Relaxed point defects in Cd3In3As2PSe3 (Pmm2)

Each is one defect in a periodic cell, named by the atoms that it adds and removes. Nearby atoms may have rearranged, and its site needn't be the most stable one. Unless it was free, the lattice is the bulk crystal's, which may come from another functional.

One Se vacancy (As8Cd12In12P4Se11, charge -2), relaxed in r2SCAN:
47
Lattice="-8.5795 0 6.0769 8.5795 0 6.0769 0 12.9679 0" pbc="T T T"
Cd 0.502 3.889 0.542
Se -2.105 4.253 1.525
Se -2.114 8.699 1.564
Se 2.2 8.691 1.562
Cd 2.557 6.084 2.486
In 1.79 2.259 2.565
In -2.167 11.01 2.944
In 2.122 10.943 2.977
In -2.286 2.112 3.128
Cd -2.016 6.436 3.086
As 4.024 2.191 4.281
Se 0.305 6.402 4.372
As -0.05 2.102 4.504
As -0.033 10.83 4.494
As 4.268 10.83 4.501
As -4.283 10.886 4.499
Se -4.187 6.502 4.596
Se 4.304 6.493 4.606
As -4.42 2.392 4.71
In 4.212 0.094 5.932
Cd 0.038 8.601 5.893
In -4.364 0.087 6.028
Cd 4.309 4.198 5.959
Cd 0.007 4.271 5.969
Cd -4.246 8.745 6.028
In -0.036 0.002 6.061
Cd 4.288 8.713 6.056
Cd -4.731 4.608 6.537
P -2.193 0.011 7.501
P 2.127 0.033 7.508
P 6.336 0.111 7.479
P -6.516 12.911 7.458
Se -2.15 4.316 7.606
Se 2.155 4.289 7.633
Se -2.064 8.58 7.646
Se 2.111 8.657 7.659
In -2.173 10.904 9.028
In -2.23 2.079 9.1
In 2.106 2.053 9.146
In 2.127 10.957 9.085
Cd 2.165 6.451 9.243
Cd -2.002 6.376 9.325
As -0.064 2.204 10.621
As -0.047 10.789 10.57
Se 0.129 6.234 10.946
In -0.067 0.003 12.077
Cd 0.069 8.645 12.094

One P vacancy (As8Cd12In12P3Se12, charge +3), relaxed in r2SCAN:
47
Lattice="-8.5795 0 6.0769 8.5795 0 6.0769 0 12.9679 0" pbc="T T T"
Se -2.15 4.35 1.58
Se -2.155 8.623 1.579
In -2.169 2.092 2.896
In -2.172 10.876 2.905
Cd 2.147 6.483 3.07
Cd -2.139 6.487 3.196
In 2.156 2.555 3.396
In 2.14 10.412 3.396
As -0.095 2.138 4.509
As 4.4 2.148 4.526
As -4.291 2.214 4.465
As -4.299 10.757 4.473
As -0.103 10.821 4.524
As 4.391 10.827 4.511
Se -4.324 6.484 4.634
Se 0.039 6.479 4.64
Se 4.255 6.487 4.64
In -3.781 0.004 5.652
In 0.075 0.002 6.017
In 4.219 12.966 6.017
Cd -4.227 4.284 6.059
Cd -0.003 4.26 6.067
Cd 4.296 4.278 6.078
Cd 8.526 4.28 6.064
Cd -4.234 8.684 6.063
Cd -0.001 8.69 6.074
Cd 4.298 8.704 6.069
Cd 8.52 8.68 6.06
P -2.061 0.001 7.487
P 2.146 0 7.483
P 6.353 12.964 7.488
Se -6.43 4.314 7.59
Se 2.143 4.266 7.643
Se -6.438 8.652 7.59
Se 2.149 8.7 7.642
Se -2.132 4.343 7.653
Se -2.136 8.616 7.653
In 2.148 2.014 9.041
In -2.113 2.091 8.981
In -2.117 10.873 8.97
In 2.146 10.953 9.04
Cd 2.146 6.484 9.136
Cd -2.148 6.48 9.269
As 0.013 2.209 10.549
As 0.004 10.75 10.54
Se 0.035 6.479 10.71
In -0.505 12.96 11.729

One P vacancy (As8Cd12In12P3Se12, charge -3), relaxed in r2SCAN:
47
Lattice="-8.5795 0 6.0769 8.5795 0 6.0769 0 12.9679 0" pbc="T T T"
In 0.216 0.016 0.503
Se 2.139 4.404 1.529
Se 2.149 8.564 1.526
Se -2.176 4.223 1.579
Se -2.17 8.715 1.567
In 2.123 1.756 2.324
In 2.18 11.212 2.316
Cd -2.11 6.47 3.027
In -2.181 1.936 3.115
In -2.154 11.003 3.087
Cd 2.147 6.484 3.162
As 0.146 2.091 4.344
As 4.118 2.09 4.333
As 0.173 10.884 4.319
As 4.142 10.877 4.349
Se -4.256 6.474 4.596
As -4.284 10.957 4.635
As -4.32 1.996 4.659
Se -0.022 6.494 4.692
Se 4.317 6.478 4.686
In 4.244 0.006 5.966
Cd 0.014 4.124 5.981
Cd 4.282 4.11 5.985
Cd -4.297 4.211 6.018
Cd -4.287 8.748 6.006
Cd 4.282 8.844 5.979
Cd 0.023 8.867 5.98
In 0.046 12.964 5.963
In -4.493 12.943 6.579
P -2.036 0.004 7.507
P 2.144 -0.001 7.509
P 6.328 12.963 7.499
Se -2.117 4.25 7.644
Se -2.109 8.742 7.644
Se 2.145 4.24 7.669
Se 2.149 8.725 7.669
Cd -2.173 6.498 9.098
In -2.134 1.966 9.173
In 2.136 1.973 9.178
Cd 2.144 6.482 9.153
In -2.108 11.021 9.193
In 2.159 10.992 9.177
As 0 2.004 10.712
Se -0.034 6.486 10.676
As 0.032 10.966 10.727
Cd -0.002 4.211 12.085
Cd 0.009 8.755 12.089

One P vacancy (As8Cd12In12P3Se12, charge -1), relaxed in r2SCAN:
47
Lattice="-8.5795 0 6.0769 8.5795 0 6.0769 0 12.9679 0" pbc="T T T"
In 0.096 12.555 0.298
Se -2.091 4.294 1.572
Se 2.022 8.633 1.554
In 1.681 11.162 2.533
In 2.611 1.814 2.55
In -2.013 1.972 2.976
Cd -2.152 6.556 3.019
Cd 2.146 6.485 3.141
In -2.347 11.031 3.19
As 0.326 2.003 4.207
As 3.965 10.963 4.207
As -4.154 2.239 4.486
As 4.383 2.178 4.512
As -0.087 10.794 4.502
Se -0.032 6.454 4.641
Se 4.326 6.513 4.638
Se -4.267 6.588 4.625
As -4.486 11.105 4.778
Cd 0.109 4.073 5.863
Cd 4.189 8.896 5.86
In 0.055 0.014 5.959
Cd -4.165 4.341 6.038
Cd 8.461 8.624 6.036
In 4.238 12.953 5.959
Cd -8.485 4.132 6.068
Cd 4.307 4.262 6.085
Cd -0.004 8.712 6.081
Cd -4.383 8.832 6.064
In -4.386 0.405 6.386
P -2.05 0.065 7.495
P 6.338 12.896 7.499
P 2.147 12.965 7.5
Se -1.973 4.158 7.64
Se -6.309 4.338 7.63
Se -2.192 8.671 7.639
Se 6.266 8.808 7.639
Se 2.132 4.243 7.669
Se 2.164 8.722 7.668
Cd -2.134 6.413 9.093
In -2.274 10.988 9.051
In 2.225 1.975 9.154
Cd 2.145 6.482 9.175
In 2.072 10.989 9.153
In -1.941 1.933 9.265
As -0.133 10.719 10.552
Se -0.022 6.374 10.703
As 0.199 1.864 10.849

One As vacancy (As7Cd12In12P4Se12, charge +3), relaxed in r2SCAN:
47
Lattice="-8.5795 0 6.0769 8.5795 0 6.0769 0 12.9679 0" pbc="T T T"
Se -2.122 4.299 1.573
Se 2.132 4.305 1.566
Se -2.113 8.678 1.569
Se 2.117 8.68 1.57
In -2.655 2.001 2.635
In 2.651 2.013 2.635
In -2.192 10.921 2.98
In 2.199 10.926 2.981
Cd -2.198 6.518 3.112
Cd 2.213 6.523 3.111
As 0.004 10.873 4.409
As -4.292 10.75 4.483
As 4.297 10.737 4.482
As -4.327 2.145 4.561
As 4.33 2.138 4.554
Se -4.302 6.547 4.643
Se 0.007 6.475 4.568
Se 4.312 6.529 4.648
In -4.271 12.876 5.949
In 4.271 12.868 5.941
Cd -4.303 4.339 5.991
Cd 4.314 4.319 6
Cd 0.004 8.749 5.963
Cd -4.285 8.732 6.135
Cd 4.289 8.717 6.134
In -0.001 12.553 6.334
Cd 0.009 4.8 6.506
P -6.431 12.91 7.42
P 6.429 12.902 7.414
P -2.192 12.954 7.502
P 2.194 12.958 7.497
Se -2.097 8.674 7.621
Se 2.101 8.681 7.623
Se -2.224 4.264 7.681
Se 2.233 4.271 7.692
In -2.098 1.994 9.094
In 2.105 1.993 9.095
In -2.139 10.896 9.087
In 2.148 10.905 9.086
Cd -2.143 6.518 9.192
Cd 2.148 6.528 9.198
As 0.004 2.152 10.593
As 0.004 10.822 10.566
Se 0 6.482 10.708
In 0.001 12.964 12.046
Cd 0.003 4.26 12.089
Cd 0.004 8.726 12.097

One As vacancy (As7Cd12In12P4Se12, charge -3), relaxed in r2SCAN:
47
Lattice="-8.5795 0 6.0769 8.5795 0 6.0769 0 12.9679 0" pbc="T T T"
P 2.037 0.186 1.497
Se -2.067 4.224 1.624
Se -2.155 8.662 1.623
Se 2.098 8.746 1.612
In -2.167 11.006 3.009
In 2.046 11.088 3.012
Cd -2.031 6.415 3.128
Cd 2.115 6.501 3.121
In -1.536 1.791 3.177
In 1.542 2.397 3.198
As -4.058 2.059 4.405
As 4.094 2.174 4.393
As 4.223 10.835 4.497
As -4.336 10.875 4.533
Se 4.341 6.44 4.61
Se -4.247 6.479 4.635
As -0.064 11.058 4.595
Se 0.056 6.289 4.764
Cd 0.356 3.448 5.817
Cd -0.009 8.752 5.909
In 4.23 0.075 5.993
In -0.184 0.556 6.002
Cd -4.181 4.125 5.982
Cd -4.339 8.743 6.032
Cd 4.305 8.71 6.013
In -4.389 0.085 6.109
Cd 4.394 4.14 6.079
P 2.075 0.012 7.448
P 6.379 12.932 7.414
Se -1.952 4.185 7.509
Se -6.355 4.444 7.51
P -2.242 12.936 7.546
Se -2.152 8.661 7.608
Se 2.129 8.666 7.615
Se 2.229 4.266 7.678
Cd -2.138 6.37 9.034
In 2.143 10.976 9.026
In -2.23 2.012 9.121
In 2.268 1.983 9.124
In -2.194 10.93 9.091
Cd 2.171 6.465 9.171
As 0.014 2.113 10.539
As -0.004 10.807 10.544
Se -0.025 6.497 10.665
Cd 0.007 4.222 12.092
Cd -0.033 8.732 12.122
In -0.026 12.951 12.106

One As vacancy (As7Cd12In12P4Se12, charge -1), relaxed in r2SCAN:
47
Lattice="-8.5795 0 6.0769 8.5795 0 6.0769 0 12.9679 0" pbc="T T T"
Cd 0.035 4.211 0.046
P 1.98 0.25 1.644
Se -2.175 8.605 1.557
Se 2.138 8.771 1.569
Se -1.952 4.022 1.855
In -2.234 10.883 2.978
In 2.072 11.052 3.026
Cd -2.067 6.391 3.097
Cd 2.23 6.563 3.099
In 1.937 2.421 3.397
In -1.926 1.603 3.497
As -4.341 2.121 4.482
As 4.369 2.191 4.477
As -0.09 10.781 4.493
As 4.246 10.86 4.513
As -4.425 10.963 4.482
Se 0.084 6.437 4.645
Se 4.419 6.365 4.627
Se -4.258 6.496 4.615
Cd 0.456 3.862 5.484
In -0.35 0.155 5.718
Cd 4.296 8.674 5.949
In 4.247 0.074 6.031
Cd -4.171 4.217 6.026
Cd -4.34 8.8 5.951
In 8.539 0.044 6.095
Cd -0.019 8.692 6.079
In -4.503 0.114 6.16
Cd 4.534 4.131 6.22
P 1.933 0.101 7.274
Se -1.833 4.172 7.37
P 6.382 12.938 7.529
P -2.262 12.963 7.472
Se 2.204 4.286 7.576
Se -6.322 4.395 7.619
Se -2.205 8.668 7.633
Se 2.159 8.691 7.634
In 2.048 11.054 8.949
In -2.099 2.048 9.013
In 2.118 2.021 9.004
Cd -2.074 6.339 9.021
In -2.186 10.96 9.083
Cd 2.152 6.46 9.166
As 0.011 2.151 10.574
As -0.022 10.878 10.575
Se -0.008 6.449 10.708
Cd -0.014 8.737 12.091

One As vacancy (As7Cd12In12P4Se12, charge +2, atomic moments summing to 0.5 μB), relaxed in r2SCAN:
47
Lattice="-8.5795 0 6.0769 8.5795 0 6.0769 0 12.9679 0" pbc="T T T"
Se -2.097 4.336 1.566
Se 2.067 4.366 1.568
Se -2.118 8.67 1.569
Se 2.127 8.674 1.564
In 2.918 2.036 2.4
In -2.788 2.019 2.525
In -2.169 10.918 2.977
In 2.181 10.92 2.981
Cd -2.185 6.514 3.117
Cd 2.192 6.53 3.12
As 0.005 10.865 4.432
As -4.277 10.756 4.473
As 4.289 10.766 4.48
As -4.308 2.145 4.593
As 4.303 2.138 4.578
Se -4.295 6.516 4.648
Se 0 6.489 4.599
Se 4.297 6.527 4.657
Cd 4.331 4.309 6.018
Cd 0.001 8.758 5.997
In -4.29 12.868 5.971
In 4.282 12.886 5.973
Cd -4.346 4.324 6.052
Cd -4.292 8.725 6.1
Cd 4.298 8.738 6.107
In 0 12.508 6.39
Cd 0 4.829 6.549
P -6.449 12.866 7.415
P 6.45 12.884 7.418
P 2.199 12.948 7.517
P -2.2 12.966 7.505
Se -2.124 8.673 7.623
Se 2.122 8.675 7.625
Se -2.227 4.272 7.706
Se 2.233 4.266 7.697
In -2.135 1.991 9.127
In 2.138 1.987 9.117
In -2.15 10.908 9.075
In 2.148 10.899 9.092
Cd -2.158 6.524 9.199
Cd 2.159 6.518 9.191
As 0.006 2.131 10.579
As -0.006 10.807 10.55
Se 0.001 6.493 10.689
In 0.005 12.943 12.044
Cd -0.006 4.253 12.054
Cd 0.004 8.726 12.105

One As vacancy (As7Cd12In12P4Se12, charge -2, atomic moments summing to 0.6 μB), relaxed in r2SCAN:
47
Lattice="-8.5795 0 6.0769 8.5795 0 6.0769 0 12.9679 0" pbc="T T T"
Se -2.118 4.334 1.525
Se -2.129 8.698 1.645
Se 2.11 8.719 1.636
In -1.578 2.03 2.989
In 1.543 2.164 3.031
In -2.134 11.048 3.014
In 2.099 11.067 3.007
Cd 2.082 6.469 3.147
Cd -2.04 6.452 3.161
As -4.008 2.119 4.404
As 4.015 2.138 4.389
As 4.261 10.833 4.509
As -4.292 10.859 4.532
Se -4.286 6.482 4.618
Se 4.32 6.462 4.61
As -0.017 11.107 4.592
Se 0.027 6.261 4.795
Cd 0 8.767 5.909
In 4.262 0.066 6.006
Cd 0.101 3.333 6.041
Cd 4.309 4.15 6.018
Cd -4.239 4.164 6.001
Cd -4.344 8.729 6.044
Cd 4.335 8.714 6.036
In -4.306 0.083 6.051
Cd 8.566 8.733 6.07
In -0.036 0.468 6.157
P 6.432 0.021 7.422
P -6.489 0.09 7.47
P 2.169 12.959 7.523
Se -2.064 4.219 7.586
Se 2.161 4.244 7.634
Se -6.409 4.372 7.564
Se -2.141 8.666 7.59
Se 2.138 8.678 7.595
P -2.205 12.954 7.551
In -2.276 2.017 9.142
In 2.293 2.005 9.142
Cd -2.131 6.432 9.09
Cd 2.157 6.465 9.116
In -2.179 10.92 9.072
In 2.166 10.939 9.066
As 0.007 2.12 10.523
As -0.003 10.783 10.536
Se 0.003 6.516 10.665
Cd 0.015 4.238 12.054
In -0.011 12.938 12.053

One As vacancy (As7Cd12In12P4Se12, charge -4, atomic moments summing to 0.5 μB), relaxed in r2SCAN:
47
Lattice="-8.5795 0 6.0769 8.5795 0 6.0769 0 12.9679 0" pbc="T T T"
Se -2.109 4.276 1.569
Se -2.148 8.674 1.593
Se 2.116 8.716 1.591
In -2.129 11.016 2.991
In 2.062 11.062 2.997
Cd -2.048 6.428 3.109
Cd 2.098 6.466 3.096
In -1.509 1.949 3.278
In 1.525 2.202 3.285
As -4.075 2.082 4.405
As 4.098 2.145 4.404
As -4.294 10.856 4.515
As 4.241 10.854 4.496
Se -4.249 6.464 4.64
Se 4.294 6.463 4.629
As -0.039 11.026 4.585
Se 0.036 6.3 4.744
Cd 0.169 3.517 5.733
In -0.07 0.578 5.897
Cd -0.009 8.735 5.88
In 4.271 0.079 6.036
Cd -4.224 4.111 6.023
Cd -4.305 8.735 6.029
Cd 4.283 8.739 6.02
In -4.339 0.07 6.079
Cd 4.339 4.137 6.063
P 2.106 0.008 7.469
P 6.411 0.034 7.477
P -6.487 0.121 7.527
P -2.173 12.96 7.497
Se -2.026 4.222 7.576
Se 2.157 4.25 7.64
Se -6.383 4.36 7.572
Se -2.137 8.664 7.631
Se 2.119 8.667 7.631
In 2.158 10.982 9.046
In -2.237 1.999 9.126
In 2.253 1.987 9.136
Cd -2.162 6.393 9.097
Cd 2.19 6.43 9.142
In -2.189 10.968 9.065
As 0.003 2.112 10.543
As -0.011 10.824 10.544
Se 0 6.489 10.667
Cd 0.018 4.211 12.107
Cd -0.018 8.734 12.101
In -0.021 12.96 12.127

One In vacancy (As8Cd12In11P4Se12, charge -3), relaxed in r2SCAN:
47
Lattice="-8.5795 0 6.0769 8.5795 0 6.0769 0 12.9679 0" pbc="T T T"
Se -2.147 4.259 1.56
Se -2.144 8.679 1.573
Se 2.14 8.704 1.597
Se 2.145 4.203 1.664
In 2.144 11.082 2.94
Cd 2.137 6.411 3.025
In -2.13 10.995 2.99
In -1.981 2.009 3.126
Cd -2.118 6.442 3.09
As 0.369 2.079 4.292
As 3.919 2.095 4.292
As -4.255 2.132 4.493
As -4.286 10.847 4.492
As 0.009 10.874 4.509
As 4.273 10.875 4.511
Se -4.287 6.47 4.635
Se 0.008 6.44 4.665
Se 4.275 6.444 4.66
In -0.02 0.14 5.996
In 4.305 0.148 5.99
Cd -0.033 4.015 5.959
Cd 4.324 4.029 5.963
Cd -4.315 8.739 6.03
Cd -0.012 8.738 5.992
Cd 4.298 8.736 5.992
In -8.489 0.014 6.09
In -4.386 0.012 6.089
Cd -8.472 4.201 6.111
Cd -4.398 4.202 6.11
P -2.164 0.034 7.483
P 2.143 0.005 7.48
P 6.447 0.036 7.482
P -6.437 0.173 7.579
Se -2.144 4.259 7.633
Se 2.145 4.273 7.626
Se -2.153 8.68 7.65
Se 2.141 8.679 7.638
In 2.142 2.016 9.097
In -2.166 10.994 9.068
In 2.143 10.973 9.071
In -2.313 2.009 9.198
Cd -2.176 6.442 9.163
Cd 2.14 6.449 9.158
As -0.041 2.133 10.57
As -0.009 10.85 10.57
Se -0.012 6.469 10.713
Cd 0.019 8.742 12.105

One In vacancy (As8Cd12In11P4Se12, charge -2, atomic moments summing to 0.5 μB), loosely relaxed in r2SCAN:
47
Lattice="-8.5795 0 6.0769 8.5795 0 6.0769 0 12.9679 0" pbc="T T T"
In 0.008 0.065 0.009
Se -2.168 4.252 1.536
Se -2.154 8.69 1.591
Se 2.138 8.716 1.588
Se 2.143 4.193 1.686
Cd 2.154 6.425 3.012
In -2.154 10.993 3.009
In 2.14 11.015 3.01
In -2.031 2.015 3.082
Cd -2.14 6.433 3.08
As 3.927 2.066 4.24
As 0.302 2.048 4.276
As -4.268 2.175 4.503
As -0.015 10.836 4.522
As 4.292 10.848 4.522
As -4.308 10.888 4.545
Se 0.009 6.446 4.631
Se 4.288 6.433 4.637
Se -4.292 6.478 4.638
Cd 4.312 4.025 5.916
Cd 0.036 4.076 5.931
In 0.007 0.086 5.989
In 4.288 0.133 5.96
Cd -4.305 8.742 6.033
Cd -0.01 8.708 6.02
Cd 4.3 8.706 6.003
In -4.309 0.087 6.111
Cd -8.465 4.238 6.128
Cd -4.398 4.239 6.136
P -2.12 0.047 7.503
P 6.399 0.029 7.486
P 2.149 12.966 7.478
P -6.464 0.074 7.561
Se -2.103 4.244 7.595
Se 2.165 4.26 7.613
Se -2.148 8.683 7.66
Se 2.147 8.684 7.651
In 2.141 2.007 9.089
Cd -2.158 6.427 9.145
In -2.154 10.987 9.079
In 2.145 10.976 9.081
In -2.281 2.034 9.202
Cd 2.141 6.449 9.155
As -0.024 2.174 10.578
As 0.003 10.875 10.601
Se -0.009 6.478 10.71
Cd 0.003 8.743 12.109

One interstitial Se atom (As8Cd12In12P4Se13, charge -2), relaxed in r2SCAN:
49
Lattice="-8.5795 0 6.0769 8.5795 0 6.0769 0 12.9679 0" pbc="T T T"
Se 1.96 4.086 1.55
Se -2.09 4.197 1.557
Se -2.096 8.757 1.56
Se 1.951 8.87 1.554
In -2.124 1.986 3.023
In 2.157 1.956 2.973
Cd -2.021 6.475 2.954
In -2.13 10.969 3.027
In 2.144 11.005 2.973
Cd 2.274 6.475 3.102
Se -4.273 6.48 4.205
As 0.04 2.049 4.481
As 4.32 2.132 4.47
As -4.261 2.191 4.533
As -4.27 10.766 4.533
As 4.309 10.824 4.469
As 0.032 10.912 4.488
Se 0.075 6.477 4.588
Se 4.313 6.477 4.991
Cd 0.08 4.178 5.946
Cd 0.069 8.776 5.945
In -4.265 12.964 5.98
In 4.315 12.962 5.984
In 0.01 0 6.093
Cd 4.308 4.155 6.127
Cd -4.27 4.356 6.055
Cd -4.283 8.601 6.057
Cd 4.306 8.8 6.125
In -8.546 12.958 6.095
P 2.193 -0.001 7.485
P -6.376 12.965 7.458
P -2.157 12.96 7.458
P 6.434 12.96 7.489
Se -1.915 4.083 7.631
Se 2.134 4.201 7.642
Se -4.271 6.477 7.573
Se 2.127 8.763 7.635
Se -1.927 8.871 7.627
Cd 2.057 6.485 9.032
In -2.094 1.95 9.052
In 2.18 1.986 9.103
In -2.105 11.002 9.052
In 2.175 10.977 9.099
Cd -2.232 6.474 9.172
As 0.018 2.042 10.564
As 0.012 10.91 10.559
Se -0.037 6.478 10.664
Cd -0.034 4.178 12.017
Cd -0.041 8.779 12.018

One interstitial Se atom (As8Cd12In12P4Se13, charge -1, atomic moments summing to 0.7 μB), relaxed in r2SCAN:
49
Lattice="-8.5795 0 6.0769 8.5795 0 6.0769 0 12.9679 0" pbc="T T T"
Se -2.038 8.756 1.547
Se 1.975 4.07 1.554
Se -2.107 4.198 1.559
Se 2.111 8.746 1.567
Cd -2.029 6.479 2.938
In 2.117 1.922 2.991
In -2.141 1.98 3.015
In -2.102 10.98 3
In 2.203 10.963 2.967
Cd 2.265 6.356 3.193
Se -4.271 6.479 4.23
As -0.001 2.073 4.501
As 4.278 2.127 4.476
As -4.293 2.159 4.501
As -4.244 10.798 4.501
As 4.343 10.829 4.476
As 0.061 10.891 4.452
Se 0.038 6.487 4.603
Se 4.311 6.479 5.013
Cd -0.015 4.211 5.967
Cd -4.358 4.327 5.978
Cd -4.175 8.631 5.979
Cd 0.087 8.79 5.954
In -4.268 12.963 5.995
In 4.31 12.962 5.993
In -8.559 0.003 6.064
Cd 4.284 4.139 6.138
Cd 4.337 8.819 6.14
In 0.019 12.955 6.062
P -2.141 0.018 7.453
P 6.437 0.001 7.472
P -6.396 12.936 7.452
P 2.182 12.956 7.472
Se -2.067 4.207 7.645
Se 2.078 4.199 7.623
Se -4.263 6.478 7.597
Se 2.146 8.761 7.635
Se -1.932 8.889 7.631
In -2.162 1.992 9.044
Cd 2.072 6.477 9.006
In 2.144 1.977 9.078
In -2.075 11.034 9.07
In 2.184 10.979 9.093
Cd -2.218 6.6 9.272
As -0.02 2.066 10.53
As 0.044 10.884 10.581
Se 0.007 6.469 10.679
Cd -0.045 4.168 12.033
Cd 0.058 8.744 12.045

One interstitial P atom (As8Cd12In12P5Se12, charge +1), relaxed in r2SCAN:
49
Lattice="-8.5795 0 6.0769 8.5795 0 6.0769 0 12.9679 0" pbc="T T T"
Se -2.075 4.335 1.53
Se 2.046 8.656 1.573
Se -2.153 8.76 1.577
P 1.723 12.798 1.569
In 2.384 1.991 2.841
In -1.873 2.076 2.918
In -2.148 11.025 3.007
Cd -2.052 6.53 3.057
Cd 2.195 6.471 3.122
In 1.977 10.804 3.137
As -4.411 10.664 4.34
As 0.252 2.23 4.407
As 4.24 10.877 4.443
As 4.429 2.148 4.463
As -3.953 2.308 4.503
Se -4.234 6.576 4.542
Se 0.044 6.443 4.645
As -0.133 10.812 4.643
Se 4.316 6.497 4.68
In 0.147 0.119 5.92
In 4.258 0.03 5.991
Cd 4.326 4.222 6.039
Cd 4.317 8.785 6.009
In -5.014 12.43 6.032
In 8.373 12.937 5.981
Cd 0.14 4.215 6.102
Cd -8.461 4.349 6.095
Cd -4.127 4.46 6.054
Cd -0.108 8.64 6.079
Cd -4.385 8.695 6.081
P -3.669 1.41 6.679
P -1.93 0.271 7.444
P 2.179 0.001 7.485
P 6.338 0.041 7.493
Se -6.282 4.322 7.616
Se 2.114 8.627 7.551
Se 2.27 4.182 7.746
Se -1.987 4.392 7.693
Se -2.247 8.708 7.654
In 2.008 10.873 8.939
In -2.268 11.061 8.918
Cd 2.174 6.465 9.131
In 2.311 1.911 9.196
In -1.888 2.175 9.196
Cd -2.112 6.551 9.247
As -0.133 10.874 10.446
As 0.206 2.183 10.723
Se 0.068 6.547 10.715
Cd -0.067 8.816 12.064

One interstitial P atom (As8Cd12In12P5Se12, charge +3), relaxed in r2SCAN:
49
Lattice="-8.5795 0 6.0769 8.5795 0 6.0769 0 12.9679 0" pbc="T T T"
Se -2.123 4.28 1.543
Se -2.114 8.7 1.531
Se 2.158 4.323 1.576
Se 2.163 8.645 1.563
In -2.158 2.042 2.973
In 1.989 2.152 3.02
In 1.991 10.804 3.02
In -2.15 10.933 2.971
Cd -2.183 6.497 3.07
Cd 2.119 6.486 3.12
As 4.306 2.034 4.425
As 4.308 10.928 4.423
As -4.28 2.207 4.462
As -4.27 10.762 4.465
As -0.093 2.178 4.564
Se -0.035 6.491 4.593
Se 4.304 6.482 4.585
As -0.087 10.777 4.564
Se -4.273 6.482 4.651
In -4.279 0.002 5.811
Cd -0.01 4.318 6.045
In 0.06 12.963 5.979
Cd -8.55 4.307 6.059
Cd -4.283 4.254 6.063
Cd 4.307 4.341 6.105
Cd 0.004 8.65 6.07
Cd 4.307 8.622 6.105
Cd -4.269 8.712 6.062
In 4.31 12.965 6.193
P 6.497 0.006 7.514
P 2.125 12.962 7.518
P -2.304 0.001 7.603
Se -2.137 4.321 7.642
Se 2.144 4.271 7.603
Se 2.158 8.682 7.621
P -6.255 12.965 7.598
Se -2.131 8.637 7.651
In 2.181 2.04 9.043
P -4.258 12.966 9.016
In -1.958 2.164 9.097
In -1.957 10.807 9.093
In 2.188 10.92 9.051
Cd -2.088 6.477 9.199
Cd 2.216 6.467 9.151
As 0.121 2.174 10.641
As 0.121 10.797 10.64
Se 0.066 6.475 10.671
In 0.007 -0.001 12.081
Cd 0.037 8.654 12.117

One interstitial P atom (As8Cd12In12P5Se12, charge -1), relaxed in r2SCAN:
49
Lattice="-8.5795 0 6.0769 8.5795 0 6.0769 0 12.9679 0" pbc="T T T"
Se -2.035 8.679 1.502
Se 2.077 8.682 1.605
Se -3.253 5.069 2.515
In -2.154 1.907 2.745
In 2.057 1.922 2.836
In -2.094 10.897 2.919
Cd 2.222 6.41 3.011
In 2.14 10.954 2.976
Cd -2.043 7.013 3.588
As 4.207 1.943 4.282
As -0.073 2.071 4.349
As -4.244 2.125 4.383
As 4.312 10.712 4.421
As -4.238 10.853 4.434
As 0.012 10.814 4.479
Se 4.35 6.384 4.566
Se 0.206 6.502 4.746
Se -4.399 6.702 4.985
Cd 4.197 4.018 5.815
In -4.277 0.033 5.939
Cd -0.093 4.132 5.932
Cd -4.261 4.235 5.925
In 4.289 12.864 5.921
In 0 0.003 5.965
Cd 4.375 8.615 6.003
Cd 0.132 8.777 6.102
Cd -4.322 8.988 6.222
P 6.367 3.724 7.098
P 6.436 12.794 7.348
P -6.455 12.877 7.355
P -2.138 12.93 7.409
P 2.161 12.907 7.396
Se 2.06 4.143 7.481
Se -6.427 4.227 7.561
Se -2.165 4.226 7.599
Se -2.077 8.648 7.625
Se 2.281 8.624 7.653
In -2.124 1.953 9.022
In 2.162 1.952 8.994
Cd 2.489 6.31 9.04
In -2.12 10.925 9.006
In 2.198 10.92 9.014
Cd -2.053 6.412 9.15
As 0.031 2.11 10.508
Se 0.186 6.435 10.535
As 0.034 10.767 10.472
Cd 0.075 8.642 11.986
In -0.009 12.903 11.983
Cd -0.029 4.284 12.066

One interstitial P atom (As8Cd12In12P5Se12, charge -3), relaxed in r2SCAN:
49
Lattice="-8.5795 0 6.0769 8.5795 0 6.0769 0 12.9679 0" pbc="T T T"
Cd 0.01 4.306 0.042
Cd 0.007 8.662 0.043
In 0.114 12.963 0.101
Se -2.15 4.312 1.653
Se -2.147 8.653 1.658
Cd 2.653 6.484 2.71
In -2.144 1.99 3.001
In -2.149 10.979 3
In 2.164 2.086 3.055
In 2.173 10.873 3.056
Cd -2.123 6.478 3.396
Se 0.533 6.499 4.101
Se -4.778 6.467 4.156
As -4.271 2.182 4.526
As -0.024 2.198 4.539
As -4.269 10.77 4.534
As -0.024 10.778 4.53
Se 4.495 6.483 4.613
As 4.24 2.106 4.67
As 4.246 10.859 4.673
Cd -3.952 4.491 5.882
Cd -0.293 4.532 5.854
Cd -3.954 8.445 5.866
Cd -0.301 8.452 5.861
In -0.027 0 6.056
Cd 4.275 4.306 6.109
P -2.101 6.475 6.091
Cd 4.282 8.659 6.111
In -4.273 12.965 6.054
In 4.161 0.001 6.193
P 6.432 0 7.476
Se -6.232 4.174 7.458
Se 1.948 4.202 7.476
Se -6.229 8.79 7.452
Se 1.95 8.78 7.472
P -2.152 -0.001 7.556
P 2.047 0.003 7.628
P -6.353 12.965 7.62
Se -2.151 3.879 7.916
Se -2.152 9.075 7.91
Cd -2.141 6.477 8.774
Cd 1.676 6.498 8.844
In 2.105 2.099 9.135
In 2.115 10.88 9.136
In -2.159 1.821 9.336
In -2.157 11.14 9.328
As 0.029 2.113 10.745
Se -0.205 6.483 10.698
As 0.029 10.85 10.737
